Relaxed structures: FrRbMnF6

One point defect at a time was put into FrRbMnF6: Fr vacancy; Rb-on-Fr antisite. The perfect cell has 36 atoms. Its lattice was held, and the atoms relaxed.

FrRbMnF6 (F-43m), spin-polarized, relaxed in r2SCAN:
{"group": "F-43m", "cell": {"a": 8.88}, "sites": [["F", "24g", 0.0459, 0.25, 0.75], ["Fr", "4a", 0, 0, 0], ["Mn", "4d", 0.25, 0.25, 0.75], ["Rb", "4b", 0, 0, 0.5]]}

A neutral Fr vacancy in FrRbMnF6 (F-43m), 36-atom cell, spin-polarized, relaxed in r2SCAN:
{"group": "P-43m", "cell": {"a": 8.88}, "sites": [["F", "12i", 0.0495, 0.2532, 0.7468], ["F", "12i", 0.2516, 0.2516, 0.5453], ["Fr", "3c", 0, 0.5, 0.5], ["Mn", "4e", 0.2503, 0.2503, 0.7497], ["Rb", "1b", 0.5, 0.5, 0.5], ["Rb", "3d", 0, 0, 0.5]]}

A neutral Fr vacancy in FrRbMnF6 (F-43m), 36-atom cell, spin-polarized, relaxed in PBEsol:
{"group": "P-43m", "cell": {"a": 8.844}, "sites": [["F", "12i", 0.0486, 0.2534, 0.7466], ["F", "12i", 0.2517, 0.2517, 0.5445], ["Fr", "3c", 0, 0.5, 0.5], ["Mn", "4e", 0.2503, 0.2503, 0.7497], ["Rb", "1b", 0.5, 0.5, 0.5], ["Rb", "3d", 0, 0, 0.5]]}

A neutral Rb-on-Fr antisite in FrRbMnF6 (F-43m), 36-atom cell, spin-polarized, relaxed in r2SCAN:
{"group": "P-43m", "cell": {"a": 8.88}, "sites": [["F", "12i", 0.0395, 0.2426, 0.7574], ["F", "12i", 0.2438, 0.2438, 0.552], ["Fr", "3c", 0, 0.5, 0.5], ["Mn", "4e", 0.2433, 0.2433, 0.7567], ["Rb", "1a", 0, 0, 0], ["Rb", "1b", 0.5, 0.5, 0.5], ["Rb", "3d", 0, 0, 0.5]]}

A neutral Rb-on-Fr antisite in FrRbMnF6 (F-43m), 36-atom cell, spin-polarized, relaxed in PBEsol:
{"group": "P-43m", "cell": {"a": 8.844}, "sites": [["F", "12i", 0.0391, 0.2434, 0.7566], ["F", "12i", 0.2444, 0.2444, 0.5509], ["Fr", "3c", 0, 0.5, 0.5], ["Mn", "4e", 0.2436, 0.2436, 0.7564], ["Rb", "1a", 0, 0, 0], ["Rb", "1b", 0.5, 0.5, 0.5], ["Rb", "3d", 0, 0, 0.5]]}
